Relaxed structures from a DFT study of an adlayer of CN on Al/Co-terminated CoAl(110)

They can include metastable forms and reference structures, such as a clean host or a free molecule. Learned potentials proposed many of the starting structures, and made any amorphous part.

A slab (Al32C4Co32N4), relaxed in rev-vdW-DF2 with the first 32 atoms held:
72
Lattice="9.8332 0 0 -3.2777 9.2708 0 0 0 22.5" pbc="T T F"
Al 0 0 6
Co 2.458 0 6
Al 4.917 0 6
Co 7.375 0 6
Co -0.819 2.318 6
Al 1.639 2.318 6
Co 4.097 2.318 6
Al 6.555 2.318 6
Al -1.639 4.635 6
Co 0.819 4.635 6
Al 3.278 4.635 6
Co 5.736 4.635 6
Co -2.458 6.953 6
Al 0 6.953 6
Co 2.458 6.953 6
Al 4.917 6.953 6
Co 0.819 1.159 8.007
Al 3.278 1.159 8.007
Co 5.736 1.159 8.007
Al 8.194 1.159 8.007
Al 0 3.477 8.007
Co 2.458 3.477 8.007
Al 4.917 3.477 8.007
Co 7.375 3.477 8.007
Co -0.819 5.794 8.007
Al 1.639 5.794 8.007
Co 4.097 5.794 8.007
Al 6.555 5.794 8.007
Al -1.639 8.112 8.007
Co 0.819 8.112 8.007
Al 3.278 8.112 8.007
Co 5.736 8.112 8.007
Co 2.455 0.015 10.027
Co -0.819 2.318 10.026
Al 1.65 2.323 10.004
Co 4.097 2.318 10.044
Al 6.545 2.312 10.004
Al -1.631 4.638 9.987
Co 0.818 4.637 10.039
Al 3.282 4.641 9.954
Co 5.74 4.62 10.027
Co -2.458 6.953 10.02
Al -0.007 6.956 10.02
Co 2.458 6.953 10.035
Al 4.923 6.95 10.02
Al 1.635 9.265 9.954
Co 4.099 9.27 10.039
Al 6.548 9.268 9.987
Co 5.656 1.06 11.907
Co 2.538 3.576 11.907
Co 4.051 5.707 11.926
Co 0.866 8.199 11.926
Co 0.813 1.061 11.967
Co 7.382 3.574 11.967
Co -0.913 5.783 11.981
Co 5.83 8.123 11.981
Al 8.055 1.26 12.09
Al 0.14 3.375 12.089
Al 6.469 5.828 12.098
Al 1.517 5.874 12.142
Al 3.4 8.031 12.142
Al -1.553 8.078 12.098
Al 3.169 1.251 12.202
Al 5.026 3.384 12.202
C 9.652 0.421 13.308
C -1.458 4.214 13.308
C 4.457 0.334 13.418
C 3.738 4.301 13.419
N 2.722 5.04 13.422
N 2.195 8.866 13.422
N 8.57 0.02 13.749
N -0.376 4.615 13.75

A slab (Al32C4Co32N4), relaxed in rev-vdW-DF2 with the first 32 atoms held:
72
Lattice="9.8332 0 0 -3.2777 9.2708 0 0 0 22.5" pbc="T T F"
Al 0 0 6
Co 2.458 0 6
Al 4.917 0 6
Co 7.375 0 6
Co -0.819 2.318 6
Al 1.639 2.318 6
Co 4.097 2.318 6
Al 6.555 2.318 6
Al -1.639 4.635 6
Co 0.819 4.635 6
Al 3.278 4.635 6
Co 5.736 4.635 6
Co -2.458 6.953 6
Al 0 6.953 6
Co 2.458 6.953 6
Al 4.917 6.953 6
Co 0.819 1.159 8.007
Al 3.278 1.159 8.007
Co 5.736 1.159 8.007
Al 8.194 1.159 8.007
Al 0 3.477 8.007
Co 2.458 3.477 8.007
Al 4.917 3.477 8.007
Co 7.375 3.477 8.007
Co -0.819 5.794 8.007
Al 1.639 5.794 8.007
Co 4.097 5.794 8.007
Al 6.555 5.794 8.007
Al -1.639 8.112 8.007
Co 0.819 8.112 8.007
Al 3.278 8.112 8.007
Co 5.736 8.112 8.007
Co 2.463 0.005 10.019
Co 7.365 0 10.047
Al 9.829 0.002 9.992
Al 1.645 2.324 10.014
Co 4.097 2.322 10.014
Al 6.547 2.32 10
Co 9.005 2.304 10.014
Al -1.631 4.641 9.985
Co 0.814 4.644 10.039
Al 3.27 4.63 9.984
Co 5.743 4.634 10.002
Co 2.47 6.942 10.045
Co -2.453 6.958 10.013
Al 0 6.958 10.027
Al 4.932 6.957 10.001
Al 1.641 9.26 9.986
Co 4.137 5.679 11.943
Co 0.822 1.069 11.987
Co 5.617 1.138 11.966
Co 2.524 3.502 11.969
Co 7.419 3.561 11.965
Co -0.886 5.775 11.989
Co 5.843 8.114 11.963
Co 0.813 8.2 11.964
Al 3.216 1.223 12.126
Al 8.026 1.238 12.111
Al 0.058 3.384 12.054
Al 4.998 3.444 12.112
Al 6.508 5.818 12.09
Al 1.506 5.871 12.148
Al 3.428 7.97 12.122
Al -1.557 8.079 12.116
C 9.645 0.398 13.311
C 3.168 5.053 13.309
C 2.083 9.234 13.294
C 8.25 4.335 13.397
N 2.1 8.075 13.722
N 5.284 9.254 13.733
N 2.096 4.672 13.777
N -0.868 5.042 14.072

A slab (Al32C5Co32N5), relaxed in rev-vdW-DF2 with the first 32 atoms held:
74
Lattice="9.8332 0 0 -3.2777 9.2708 0 0 0 22.5" pbc="T T F"
Al 0 0 6
Co 2.458 0 6
Al 4.917 0 6
Co 7.375 0 6
Co -0.819 2.318 6
Al 1.639 2.318 6
Co 4.097 2.318 6
Al 6.555 2.318 6
Al -1.639 4.635 6
Co 0.819 4.635 6
Al 3.278 4.635 6
Co 5.736 4.635 6
Co -2.458 6.953 6
Al 0 6.953 6
Co 2.458 6.953 6
Al 4.917 6.953 6
Co 0.819 1.159 8.007
Al 3.278 1.159 8.007
Co 5.736 1.159 8.007
Al 8.194 1.159 8.007
Al 0 3.477 8.007
Co 2.458 3.477 8.007
Al 4.917 3.477 8.007
Co 7.375 3.477 8.007
Co -0.819 5.794 8.007
Al 1.639 5.794 8.007
Co 4.097 5.794 8.007
Al 6.555 5.794 8.007
Al -1.639 8.112 8.007
Co 0.819 8.112 8.007
Al 3.278 8.112 8.007
Co 5.736 8.112 8.007
Al 4.931 0.003 10.004
Al 1.653 2.326 9.983
Co 4.095 2.33 9.993
Al 6.554 2.309 9.959
Co 9.01 2.291 10.032
Al 3.261 4.64 9.971
Co 5.73 4.64 9.998
Al 8.191 4.62 9.975
Co 0.793 4.654 10.036
Al 4.925 6.956 9.998
Co -0.795 9.262 10.047
Al 6.547 9.268 9.965
Co 7.377 0.008 10.068
Co -2.431 6.94 10.058
Al 0 6.969 10.053
Co 2.448 6.966 10.064
Co 0.828 1.081 11.911
Co 5.65 1.256 11.938
Co 2.524 3.507 11.95
Co 7.23 3.523 11.869
Co 5.811 8.13 11.937
Al 0.135 3.328 12.03
Co 4.107 5.673 11.95
Al 1.503 5.834 12.046
Al 3.227 1.241 12.097
Al 4.912 3.468 12.107
Al 6.459 5.847 12.118
Al 3.461 7.948 12.139
Al -1.671 8.136 12.086
Co 1.03 8.28 12.129
Co -1 5.472 12.161
Al 8.033 1.289 12.316
C -0.155 6.892 12.985
C -0.076 0.355 13.271
C -1.423 4.159 13.314
C 3.1 5.068 13.306
C 5.652 0.184 13.353
N -0.401 7.967 13.583
N 8.31 2.973 13.65
N 5.407 9.233 13.748
N 2.029 4.676 13.767
N 2.459 8.332 13.841

A slab (Al32C5Co32N5), relaxed in rev-vdW-DF2 with the first 32 atoms held:
74
Lattice="9.8332 0 0 -3.2777 9.2708 0 0 0 22.5" pbc="T T F"
Al 0 0 6
Co 2.458 0 6
Al 4.917 0 6
Co 7.375 0 6
Co -0.819 2.318 6
Al 1.639 2.318 6
Co 4.097 2.318 6
Al 6.555 2.318 6
Al -1.639 4.635 6
Co 0.819 4.635 6
Al 3.278 4.635 6
Co 5.736 4.635 6
Co -2.458 6.953 6
Al 0 6.953 6
Co 2.458 6.953 6
Al 4.917 6.953 6
Co 0.819 1.159 8.007
Al 3.278 1.159 8.007
Co 5.736 1.159 8.007
Al 8.194 1.159 8.007
Al 0 3.477 8.007
Co 2.458 3.477 8.007
Al 4.917 3.477 8.007
Co 7.375 3.477 8.007
Co -0.819 5.794 8.007
Al 1.639 5.794 8.007
Co 4.097 5.794 8.007
Al 6.555 5.794 8.007
Al -1.639 8.112 8.007
Co 0.819 8.112 8.007
Al 3.278 8.112 8.007
Co 5.736 8.112 8.007
Co 2.455 0.008 10.034
Co -0.81 2.316 10.023
Al 1.645 2.328 9.952
Al 6.569 2.31 9.967
Co 0.816 4.632 10.041
Al 8.19 4.625 10
Co -2.456 6.945 10.033
Al -0.011 6.964 9.967
Co 2.46 6.959 10.049
Al 4.914 6.951 9.96
Al -3.271 9.27 9.971
Al 1.629 9.263 10.002
Co 4.09 9.268 10.024
Co 4.094 2.31 10.052
Al 3.285 4.638 10.059
Co 5.744 4.64 10.058
Co 0.878 1.222 11.874
Co 7.337 3.433 11.935
Co -0.749 5.813 11.947
Co 0.813 8.041 11.937
Co 5.713 8.065 11.883
Co 5.758 1.211 11.953
Co 2.379 3.311 11.999
Co 4.263 5.961 12.024
Al 8.313 1.093 12.055
Al 4.967 3.441 12.064
Al 1.61 5.815 12.062
Al -1.74 8.199 12.087
Al 3.399 1.038 12.238
Al -0.111 3.533 12.189
Al 6.723 5.717 12.226
Al 3.18 8.206 12.185
C 6.714 1.9 13.307
C 2.848 4.956 13.295
C -0.423 6.942 13.3
C 2.03 1.835 13.436
N 1.012 2.568 13.44
N 3.85 4.244 13.376
C 5.546 6.787 13.443
N 4.504 7.501 13.449
N 7.797 2.285 13.757
N -0.416 8.087 13.76

A slab (Al32C5Co32N5), relaxed in rev-vdW-DF2 with the first 32 atoms held:
74
Lattice="9.8332 0 0 -3.2777 9.2708 0 0 0 22.5" pbc="T T F"
Al 0 0 6
Co 2.458 0 6
Al 4.917 0 6
Co 7.375 0 6
Co -0.819 2.318 6
Al 1.639 2.318 6
Co 4.097 2.318 6
Al 6.555 2.318 6
Al -1.639 4.635 6
Co 0.819 4.635 6
Al 3.278 4.635 6
Co 5.736 4.635 6
Co -2.458 6.953 6
Al 0 6.953 6
Co 2.458 6.953 6
Al 4.917 6.953 6
Co 0.819 1.159 8.007
Al 3.278 1.159 8.007
Co 5.736 1.159 8.007
Al 8.194 1.159 8.007
Al 0 3.477 8.007
Co 2.458 3.477 8.007
Al 4.917 3.477 8.007
Co 7.375 3.477 8.007
Co -0.819 5.794 8.007
Al 1.639 5.794 8.007
Co 4.097 5.794 8.007
Al 6.555 5.794 8.007
Al -1.639 8.112 8.007
Co 0.819 8.112 8.007
Al 3.278 8.112 8.007
Co 5.736 8.112 8.007
Al 4.922 0.009 9.944
Al 3.277 4.652 9.949
Co 7.378 0.001 10.02
Co -0.803 2.311 10.019
Al 1.66 2.32 9.993
Co 4.096 2.325 10.032
Al 6.551 2.315 9.961
Co 5.728 4.62 10.013
Al 8.193 4.622 10.005
Al 4.917 6.947 10.011
Co 2.448 6.968 10.043
Al 6.549 9.262 9.966
Co 0.798 4.638 10.057
Co -2.442 6.938 10.064
Al -0.008 6.95 10.067
Co -0.799 9.264 10.062
Co 0.822 1.063 11.935
Co 5.709 1.133 11.866
Co 7.285 3.496 11.937
Co 2.562 3.571 11.896
Co 4.046 5.717 11.931
Co 5.804 8.122 11.936
Co 1.039 8.3 12.036
Al 8.089 1.245 12.058
Al 0.195 3.327 12.113
Co -0.943 5.495 12.148
Al 6.451 5.806 12.097
Al 1.549 5.859 12.069
Al -1.652 8.138 12.098
Al 3.178 1.27 12.202
Al 4.988 3.398 12.212
Al 3.443 8.063 12.168
C 0.01 7.071 12.961
C 9.678 0.414 13.288
C 4.559 0.526 13.437
C 8.282 3.821 13.37
C 3.709 4.316 13.441
N 2.691 5.048 13.417
N 2.332 9.096 13.425
N -1.082 6.973 13.578
N 8.601 0.017 13.737
N -0.466 4.07 13.883

A slab (Al32C5Co32N5), relaxed in rev-vdW-DF2 with the first 32 atoms held:
74
Lattice="9.8332 0 0 -3.2777 9.2708 0 0 0 22.5" pbc="T T F"
Al 0 0 6
Co 2.458 0 6
Al 4.917 0 6
Co 7.375 0 6
Co -0.819 2.318 6
Al 1.639 2.318 6
Co 4.097 2.318 6
Al 6.555 2.318 6
Al -1.639 4.635 6
Co 0.819 4.635 6
Al 3.278 4.635 6
Co 5.736 4.635 6
Co -2.458 6.953 6
Al 0 6.953 6
Co 2.458 6.953 6
Al 4.917 6.953 6
Co 0.819 1.159 8.007
Al 3.278 1.159 8.007
Co 5.736 1.159 8.007
Al 8.194 1.159 8.007
Al 0 3.477 8.007
Co 2.458 3.477 8.007
Al 4.917 3.477 8.007
Co 7.375 3.477 8.007
Co -0.819 5.794 8.007
Al 1.639 5.794 8.007
Co 4.097 5.794 8.007
Al 6.555 5.794 8.007
Al -1.639 8.112 8.007
Co 0.819 8.112 8.007
Al 3.278 8.112 8.007
Co 5.736 8.112 8.007
Al -0.002 0.006 9.96
Co 7.371 0.008 10.027
Co 4.105 2.32 10.044
Al 6.56 2.328 9.998
Co 9.006 2.316 10.049
Co 0.823 4.642 10.048
Al 3.272 4.624 9.952
Co 5.73 4.635 10.027
Al 8.181 4.643 9.966
Co 2.465 6.942 10.029
Co -2.452 6.958 10.029
Al 0.01 6.962 10.003
Al 4.915 6.95 9.972
Al 1.651 9.26 9.969
Al 1.635 2.314 10.059
Co -0.824 9.265 10.057
Co 7.43 3.509 11.934
Co -0.829 5.726 11.946
Co 4.043 5.724 11.874
Co 0.842 8.171 11.938
Co 5.763 8.158 11.883
Co 0.71 0.956 12.024
Co 5.687 1.133 11.954
Co 2.573 3.612 11.999
Al 3.322 1.128 12.06
Al -0.036 3.503 12.065
Al 6.44 5.872 12.066
Al 3.37 8.017 12.075
Al 8.066 1.223 12.187
Al 5.054 3.418 12.198
Al 1.528 5.89 12.229
Al -1.517 7.986 12.222
C 5.353 0.008 13.311
C 1.186 2.63 13.308
C 8.04 5.042 13.295
N 2.189 1.918 13.363
N 3.924 4.39 13.442
C 2.888 5.097 13.44
C -2.915 8.739 13.442
N 9.175 0.21 13.453
N 6.955 4.662 13.746
N 2.06 8.134 13.77

A slab (Al32C6Co32N6), relaxed in rev-vdW-DF2 with the first 32 atoms held:
76
Lattice="9.8332 0 0 -3.2777 9.2708 0 0 0 22.5" pbc="T T F"
Al 0 0 6
Co 2.458 0 6
Al 4.917 0 6
Co 7.375 0 6
Co -0.819 2.318 6
Al 1.639 2.318 6
Co 4.097 2.318 6
Al 6.555 2.318 6
Al -1.639 4.635 6
Co 0.819 4.635 6
Al 3.278 4.635 6
Co 5.736 4.635 6
Co -2.458 6.953 6
Al 0 6.953 6
Co 2.458 6.953 6
Al 4.917 6.953 6
Co 0.819 1.159 8.007
Al 3.278 1.159 8.007
Co 5.736 1.159 8.007
Al 8.194 1.159 8.007
Al 0 3.477 8.007
Co 2.458 3.477 8.007
Al 4.917 3.477 8.007
Co 7.375 3.477 8.007
Co -0.819 5.794 8.007
Al 1.639 5.794 8.007
Co 4.097 5.794 8.007
Al 6.555 5.794 8.007
Al -1.639 8.112 8.007
Co 0.819 8.112 8.007
Al 3.278 8.112 8.007
Co 5.736 8.112 8.007
Al 1.636 2.328 9.945
Al 8.183 4.612 9.949
Al -0.001 0.016 9.982
Co 4.103 2.322 9.982
Al 6.559 2.313 9.961
Co 0.782 4.627 10.029
Al 3.259 4.637 9.982
Co 5.704 4.647 10.044
Al -0.003 6.967 10.025
Al 4.942 6.951 10.043
Co -0.79 9.263 10.027
Al 1.659 9.266 9.991
Co -0.809 2.32 10.056
Co -2.451 6.958 10.089
Co 2.477 6.961 10.052
Co 4.123 9.251 10.059
Co 0.926 1.151 11.896
Co 5.656 1.224 11.925
Co 2.537 3.364 11.871
Co 7.327 3.475 11.898
Al 1.493 5.851 11.95
Co -0.906 5.505 12.034
Al 6.578 5.713 12.048
Al 3.287 1.175 12.083
Al 8.019 1.238 12.123
Al 4.965 3.417 12.113
Al 3.434 7.965 12.071
Al -1.646 8.175 12.073
Co 1.048 8.266 12.12
Co 5.827 8.329 12.091
Co 3.85 5.497 12.222
Al 0.184 3.325 12.428
C 4.968 6.732 13.015
C -0.163 6.9 12.951
C -0.029 0.715 13.322
C -1.456 4.388 13.322
C 5.679 0.167 13.353
C 2.708 4.668 13.35
N 6.091 6.893 13.546
N -0.4 7.954 13.585
N 1.657 4.123 13.698
N 8.727 0.365 13.801
N 8.424 3.316 13.917
N 2.503 8.328 13.857

A slab (Al32C6Co32N6), relaxed in rev-vdW-DF2 with the first 32 atoms held:
76
Lattice="9.8332 0 0 -3.2777 9.2708 0 0 0 22.5" pbc="T T F"
Al 0 0 6
Co 2.458 0 6
Al 4.917 0 6
Co 7.375 0 6
Co -0.819 2.318 6
Al 1.639 2.318 6
Co 4.097 2.318 6
Al 6.555 2.318 6
Al -1.639 4.635 6
Co 0.819 4.635 6
Al 3.278 4.635 6
Co 5.736 4.635 6
Co -2.458 6.953 6
Al 0 6.953 6
Co 2.458 6.953 6
Al 4.917 6.953 6
Co 0.819 1.159 8.007
Al 3.278 1.159 8.007
Co 5.736 1.159 8.007
Al 8.194 1.159 8.007
Al 0 3.477 8.007
Co 2.458 3.477 8.007
Al 4.917 3.477 8.007
Co 7.375 3.477 8.007
Co -0.819 5.794 8.007
Al 1.639 5.794 8.007
Co 4.097 5.794 8.007
Al 6.555 5.794 8.007
Al -1.639 8.112 8.007
Co 0.819 8.112 8.007
Al 3.278 8.112 8.007
Co 5.736 8.112 8.007
Al 4.917 0.02 9.957
Al 1.647 2.325 9.978
Co 4.09 2.335 10.031
Al 6.554 2.305 9.96
Co 9.018 2.301 10.019
Co 5.725 4.62 10.031
Al 8.202 4.607 9.981
Co 0.806 4.651 10.049
Al 3.283 4.672 9.952
Al 4.912 6.933 9.984
Co 4.106 9.268 10.048
Al 6.541 9.256 9.965
Co 2.467 0.003 10.051
Co -2.431 6.923 10.057
Al -0.008 6.963 10.069
Co 2.451 6.983 10.079
Co 0.782 1.088 11.916
Co 5.71 1.166 11.885
Co 7.302 3.466 11.917
Co 2.544 3.59 11.861
Co 5.702 8.054 11.873
Co 4.073 5.763 12.015
Al 0.175 3.346 12.072
Co -0.892 5.515 12.085
Al 6.591 5.706 12.085
Al 1.541 5.893 12.082
Al -1.715 8.193 12.072
Co 0.994 8.361 12.068
Al 8.113 1.216 12.188
Al 3.112 1.303 12.164
Al 4.986 3.398 12.214
Al 3.316 8.173 12.215
C -0.044 7.107 12.934
C 8.289 3.866 13.334
C 4.468 0.655 13.437
C 3.644 4.237 13.427
N 2.627 4.974 13.394
N 5.605 6.615 13.431
C -0.052 0.988 13.523
N -1.168 6.977 13.49
C 4.576 7.298 13.453
N 2.214 9.205 13.507
N -0.455 4.163 13.817
N 8.826 0.938 14.243

A slab (Al32C6Co32N6), relaxed in rev-vdW-DF2 with the first 32 atoms held:
76
Lattice="9.8332 0 0 -3.2777 9.2708 0 0 0 22.5" pbc="T T F"
Al 0 0 6
Co 2.458 0 6
Al 4.917 0 6
Co 7.375 0 6
Co -0.819 2.318 6
Al 1.639 2.318 6
Co 4.097 2.318 6
Al 6.555 2.318 6
Al -1.639 4.635 6
Co 0.819 4.635 6
Al 3.278 4.635 6
Co 5.736 4.635 6
Co -2.458 6.953 6
Al 0 6.953 6
Co 2.458 6.953 6
Al 4.917 6.953 6
Co 0.819 1.159 8.007
Al 3.278 1.159 8.007
Co 5.736 1.159 8.007
Al 8.194 1.159 8.007
Al 0 3.477 8.007
Co 2.458 3.477 8.007
Al 4.917 3.477 8.007
Co 7.375 3.477 8.007
Co -0.819 5.794 8.007
Al 1.639 5.794 8.007
Co 4.097 5.794 8.007
Al 6.555 5.794 8.007
Al -1.639 8.112 8.007
Co 0.819 8.112 8.007
Al 3.278 8.112 8.007
Co 5.736 8.112 8.007
Al 1.652 2.327 9.947
Al 3.26 4.632 9.946
Al 0.004 0.015 9.988
Co 4.111 2.328 9.997
Al 6.548 2.321 9.966
Co 9.001 2.304 10
Co 5.704 4.638 10.046
Al 8.181 4.623 9.965
Co 0.794 4.655 10.009
Co -0.79 9.267 10.038
Al 1.652 9.262 9.989
Co 4.119 9.258 10.049
Al 4.933 6.948 10.054
Co -2.447 6.963 10.101
Al -0.003 6.966 10.062
Co 2.453 6.953 10.07
Co 0.914 1.169 11.914
Co 5.639 1.218 11.911
Co 2.479 3.497 11.87
Co 7.335 3.467 11.911
Al 0.076 3.345 12.001
Co 3.902 5.567 12.044
Al 6.576 5.715 12.045
Al 3.261 1.247 12.083
Al 7.994 1.245 12.123
Co -0.907 5.457 12.117
Al 1.495 5.817 12.082
Al 3.413 7.994 12.056
Al -1.642 8.199 12.09
Co 0.996 8.278 12.125
Co 5.84 8.384 12.099
Al 4.983 3.398 12.269
C 4.965 6.788 12.944
C -0.206 6.875 13.016
C 5.642 0.163 13.342
C -0.053 0.777 13.349
C -1.522 4.363 13.45
N 2.534 4.839 13.421
C 3.574 4.13 13.487
N 6.078 6.915 13.514
N -0.425 7.951 13.611
N 8.702 0.455 13.837
N 2.46 8.318 13.837
N 7.874 3.555 14.225

A slab (Al32C6Co32N6), relaxed in rev-vdW-DF2 with the first 32 atoms held:
76
Lattice="9.8332 0 0 -3.2777 9.2708 0 0 0 22.5" pbc="T T F"
Al 0 0 6
Co 2.458 0 6
Al 4.917 0 6
Co 7.375 0 6
Co -0.819 2.318 6
Al 1.639 2.318 6
Co 4.097 2.318 6
Al 6.555 2.318 6
Al -1.639 4.635 6
Co 0.819 4.635 6
Al 3.278 4.635 6
Co 5.736 4.635 6
Co -2.458 6.953 6
Al 0 6.953 6
Co 2.458 6.953 6
Al 4.917 6.953 6
Co 0.819 1.159 8.007
Al 3.278 1.159 8.007
Co 5.736 1.159 8.007
Al 8.194 1.159 8.007
Al 0 3.477 8.007
Co 2.458 3.477 8.007
Al 4.917 3.477 8.007
Co 7.375 3.477 8.007
Co -0.819 5.794 8.007
Al 1.639 5.794 8.007
Co 4.097 5.794 8.007
Al 6.555 5.794 8.007
Al -1.639 8.112 8.007
Co 0.819 8.112 8.007
Al 3.278 8.112 8.007
Co 5.736 8.112 8.007
Al 4.932 0.001 9.935
Al 3.263 4.635 9.935
Al 0.009 0.006 9.988
Co -0.82 2.318 10.016
Al 1.651 2.316 9.951
Co 4.097 2.318 10.02
Al 6.542 2.32 9.951
Co 0.785 4.638 10.038
Co 5.702 4.64 10.047
Al 8.185 4.63 9.989
Co 2.458 6.954 10.047
Co -0.786 9.266 10.046
Co 4.132 9.27 10.039
Co -2.458 6.953 10.115
Al -0.011 6.954 10.063
Al 4.928 6.952 10.063
Co 5.685 1.149 11.85
Co 2.51 3.487 11.849
Co 0.922 1.137 11.917
Co 7.271 3.499 11.918
Co 3.861 5.598 12.036
Co 1.054 8.309 12.035
Al 8.037 1.298 12.086
Al 0.158 3.339 12.085
Co -0.923 5.514 12.118
Al 6.528 5.717 12.104
Al 1.505 5.825 12.059
Al 3.411 8.082 12.059
Al -1.611 8.19 12.103
Co 5.839 8.393 12.118
Al 3.224 1.255 12.224
Al 4.97 3.381 12.224
C 4.874 6.841 12.948
C 0.041 7.067 12.949
C -0.064 0.804 13.354
C 8.258 3.833 13.353
N 2.536 4.82 13.402
N 2.379 9.087 13.403
C 4.607 0.513 13.466
C 3.587 4.122 13.466
N 5.981 6.925 13.533
N -1.064 6.982 13.535
N 8.685 0.546 13.862
N -0.49 4.092 13.859

A slab (Al32C7Co32N7), relaxed in rev-vdW-DF2 with the first 32 atoms held:
78
Lattice="9.8332 0 0 -3.2777 9.2708 0 0 0 22.5" pbc="T T F"
Al 0 0 6
Co 2.458 0 6
Al 4.917 0 6
Co 7.375 0 6
Co -0.819 2.318 6
Al 1.639 2.318 6
Co 4.097 2.318 6
Al 6.555 2.318 6
Al -1.639 4.635 6
Co 0.819 4.635 6
Al 3.278 4.635 6
Co 5.736 4.635 6
Co -2.458 6.953 6
Al 0 6.953 6
Co 2.458 6.953 6
Al 4.917 6.953 6
Co 0.819 1.159 8.007
Al 3.278 1.159 8.007
Co 5.736 1.159 8.007
Al 8.194 1.159 8.007
Al 0 3.477 8.007
Co 2.458 3.477 8.007
Al 4.917 3.477 8.007
Co 7.375 3.477 8.007
Co -0.819 5.794 8.007
Al 1.639 5.794 8.007
Co 4.097 5.794 8.007
Al 6.555 5.794 8.007
Al -1.639 8.112 8.007
Co 0.819 8.112 8.007
Al 3.278 8.112 8.007
Co 5.736 8.112 8.007
Co 7.385 0.014 9.948
Al 0.025 0.001 10.005
Al 4.922 0.012 9.99
Al 1.642 2.333 10
Co 4.107 2.328 9.989
Al 6.574 2.315 9.963
Co 9.007 2.264 10.025
Al 3.262 4.641 9.994
Al 8.187 4.609 9.975
Co 0.791 4.685 10.037
Co 5.722 4.667 10.016
Co 2.408 6.936 10.036
Al -0.03 6.98 10.035
Al 4.927 6.971 10.017
Co 2.467 0.003 10.122
Co -2.429 6.943 10.114
Co 5.877 1.21 11.945
Al 0.01 3.442 11.943
Al 3.265 8.089 11.855
Al 3.396 1.244 12.022
Co 7.328 3.413 11.952
Co 2.466 3.534 11.989
Al 4.934 3.451 12.004
Al 6.526 5.696 12.036
Co 3.975 5.676 12.093
Al 1.473 5.879 12.069
Al -1.763 8.191 12.132
Co 5.321 9.153 12.092
Co 0.936 1.376 12.176
Co -0.997 5.508 12.211
Co 1.062 8.406 12.294
C 4.952 7.478 12.804
C -0.215 6.915 13.064
N -2.934 9.129 13.31
N 5.442 6.487 13.38
C 5.354 0.028 13.499
C 2.116 2.084 13.473
C 8.224 4.354 13.453
C 2.85 5.16 13.486
C 9.431 0.842 13.621
N -0.387 7.99 13.65
Al 7.627 1.614 13.723
N 6.057 0.698 14.242
N 7.822 3.437 14.168
N 1.987 5.268 14.306
N 2.826 2.03 14.432

A slab (Al32C7Co32N7), relaxed in rev-vdW-DF2 with the first 32 atoms held:
78
Lattice="9.8332 0 0 -3.2777 9.2708 0 0 0 22.5" pbc="T T F"
Al 0 0 6
Co 2.458 0 6
Al 4.917 0 6
Co 7.375 0 6
Co -0.819 2.318 6
Al 1.639 2.318 6
Co 4.097 2.318 6
Al 6.555 2.318 6
Al -1.639 4.635 6
Co 0.819 4.635 6
Al 3.278 4.635 6
Co 5.736 4.635 6
Co -2.458 6.953 6
Al 0 6.953 6
Co 2.458 6.953 6
Al 4.917 6.953 6
Co 0.819 1.159 8.007
Al 3.278 1.159 8.007
Co 5.736 1.159 8.007
Al 8.194 1.159 8.007
Al 0 3.477 8.007
Co 2.458 3.477 8.007
Al 4.917 3.477 8.007
Co 7.375 3.477 8.007
Co -0.819 5.794 8.007
Al 1.639 5.794 8.007
Co 4.097 5.794 8.007
Al 6.555 5.794 8.007
Al -1.639 8.112 8.007
Co 0.819 8.112 8.007
Al 3.278 8.112 8.007
Co 5.736 8.112 8.007
Al 4.922 0.015 9.992
Co 7.388 0.003 10.033
Al 1.632 2.312 10.012
Co 4.068 2.335 10.017
Al 6.57 2.302 9.961
Co 9.015 2.291 9.962
Al 3.262 4.646 9.982
Co 5.738 4.636 9.993
Al 8.187 4.616 9.972
Co 0.821 4.678 10.03
Al -0.03 6.98 10.048
Al 4.91 6.959 9.968
Al 6.542 9.235 9.985
Co 2.459 -0.001 10.126
Co -2.441 6.939 10.134
Co 2.397 6.974 10.052
Co 5.783 1.248 11.948
Co 7.379 3.363 11.931
Al 0.044 3.461 11.868
Co 4.119 5.787 11.879
Al 3.38 1.259 12.026
Al 4.959 3.505 12.002
Al 3.277 8.103 12.005
Co -0.048 1.157 12.078
Co 2.539 3.683 12.14
Al 6.545 5.697 12.097
Al 1.532 5.911 12.063
Co 5.609 8.078 12.071
Al -1.707 8.218 12.136
Co -0.979 5.464 12.22
Co 1.009 8.415 12.27
C 1.304 2.131 12.832
C -0.262 6.865 13.101
C 5.293 0.069 13.45
C 5.285 6.453 13.427
N 4.261 7.169 13.433
N -2.968 8.902 13.41
N 2.383 2.029 13.451
C 8.278 4.293 13.461
C 9.03 0.201 13.591
Al 7.653 1.581 13.63
C 2.393 4.776 13.633
N -0.367 7.935 13.702
N 6.024 0.771 14.144
N 7.92 3.375 14.197
N 2.034 5.471 14.523
